Relaxed surfaces of AsSAc2 (R-3m)

Miller indices refer to the conventional cell with roughly a = 4.4 Å, c = 21.7 Å. A slab's termination, or an adsorbate's site, needn't be the most stable one. Unless it was free, the lattice is the bulk crystal's, which may come from another functional.

A (10-14) slab (8 Ac, 4 As and 4 S atoms), relaxed in r2SCAN:
16
Lattice="4.4547 0 0 0 8.8433 0 0 0 25.22" pbc="T T F"
As 2.227 2.098 7.845
S 2.227 6.556 7.909
Ac 0 4.314 8.017
Ac 0 8.763 8.069
As 0 4.355 11.024
S 0 8.772 11.008
Ac 2.227 2.13 11.086
Ac 2.227 6.579 11.067
Ac 0 8.825 14.134
S 2.227 2.183 14.212
Ac 0 4.376 14.153
As 2.227 6.599 14.196
Ac 2.227 2.192 17.151
Ac 2.227 6.641 17.203
S 0 4.398 17.311
As 0 0.014 17.375

A (10-14) slab with Ac2S2 beyond the crystal's formula (14 Ac, 6 As and 8 S atoms), relaxed in r2SCAN:
28
Lattice="4.4547 0 0 0 17.6865 0 0 0 28.3581" pbc="T T F"
Ac 0 13.259 8.003
S 2.227 15.01 8.026
As 0 4.318 10.998
S 0 8.709 11.02
As 0 13.169 10.989
Ac 2.227 15.477 11
Ac 2.227 6.518 11.136
Ac 2.227 10.855 11.054
S 0 17.675 11.12
Ac 2.227 2.157 11.241
Ac 0 8.834 14.136
S 2.227 11.039 14.125
Ac 0 13.228 14.125
S 2.227 2.159 14.233
Ac 0 4.364 14.222
As 2.227 6.599 14.179
As 2.227 15.443 14.179
Ac 0 17.657 14.233
Ac 2.227 11.041 17.117
Ac 2.227 6.681 17.222
S 0 13.211 17.238
Ac 2.227 2.343 17.304
S 0 4.489 17.338
As 0 0.03 17.369
As 0 8.881 17.36
Ac 2.227 15.408 17.358
S 2.227 15.875 20.332
Ac 0 17.626 20.355

A (10-14) slab with Ac4S2 beyond the crystal's formula (16 Ac, 6 As and 8 S atoms), relaxed in r2SCAN:
30
Lattice="4.4547 0 0 0 17.6865 0 0 0 25.22" pbc="T T F"
As 2.227 10.941 7.835
S 2.227 6.534 7.914
S 2.227 15.405 7.887
Ac 0 13.181 8.004
Ac 0 4.404 8.078
Ac 0 8.749 8.098
Ac 0 17.55 8.191
Ac 2.227 2.114 11.017
As 0 4.357 11.042
As 0 13.203 11.024
Ac 2.227 15.458 11.044
Ac 2.227 6.581 11.068
S 0 8.794 11.063
Ac 2.227 10.985 11.07
S 0 17.618 11.109
S 2.227 11.023 14.111
S 2.227 2.16 14.157
Ac 0 4.373 14.152
As 2.227 6.598 14.178
Ac 0 8.841 14.203
Ac 0 13.183 14.176
As 2.227 15.438 14.196
Ac 0 17.656 14.15
Ac 2.227 11.091 17.029
Ac 2.227 2.205 17.122
Ac 2.227 6.55 17.142
Ac 2.227 15.46 17.216
S 0 4.421 17.306
S 0 13.236 17.333
As 0 0.014 17.385

A (10-14) slab with Ac4S2 beyond the crystal's formula (10 Ac, 3 As and 5 S atoms), relaxed in r2SCAN:
18
Lattice="4.4547 0 0 0 8.8433 0 0 0 28.3581" pbc="T T F"
S 2.227 6.533 7.898
Ac 0 4.444 8.045
Ac 0 8.691 8.177
Ac 2.227 2.129 10.969
As 0 4.37 11.037
Ac 2.227 6.628 11.021
S 0 8.807 11.135
S 2.227 2.178 14.179
Ac 0 4.383 14.165
As 2.227 6.599 14.179
Ac 0 8.816 14.193
S 0 4.391 17.224
Ac 2.227 6.57 17.337
As 0 8.829 17.321
Ac 2.227 2.227 17.389
Ac 0 4.508 20.181
Ac 0 8.754 20.313
S 2.227 6.665 20.46

A (10-14) slab with S2 beyond the crystal's formula (16 Ac, 8 As and 10 S atoms), relaxed in r2SCAN:
34
Lattice="4.4547 0 0 0 17.6865 0 0 0 28.3581" pbc="T T F"
Ac 0 8.767 7.896
As 2.227 11.007 7.855
Ac 0 13.29 7.87
S 2.227 15.152 8.045
S 2.227 6.935 8.068
Ac 2.227 6.443 10.926
S 0 8.765 10.946
Ac 2.227 15.514 10.918
Ac 2.227 11.012 10.974
As 0 13.24 10.977
As 0 4.25 11.099
S 0 0.015 11.162
Ac 2.227 2.139 11.214
Ac 0 8.793 14.111
S 2.227 11.029 14.143
Ac 0 13.254 14.11
S 2.227 2.169 14.215
Ac 0 4.405 14.247
As 2.227 6.599 14.179
As 2.227 15.443 14.179
Ac 0 17.631 14.248
Ac 2.227 11.06 17.144
S 0 13.184 17.196
As 0 8.948 17.259
Ac 2.227 2.187 17.384
S 0 4.434 17.412
Ac 2.227 6.756 17.432
Ac 2.227 15.371 17.44
As 0 17.645 17.381
S 2.227 6.264 20.29
S 2.227 15.733 20.313
As 2.227 2.192 20.503
Ac 0 4.432 20.463
Ac 0 17.595 20.488
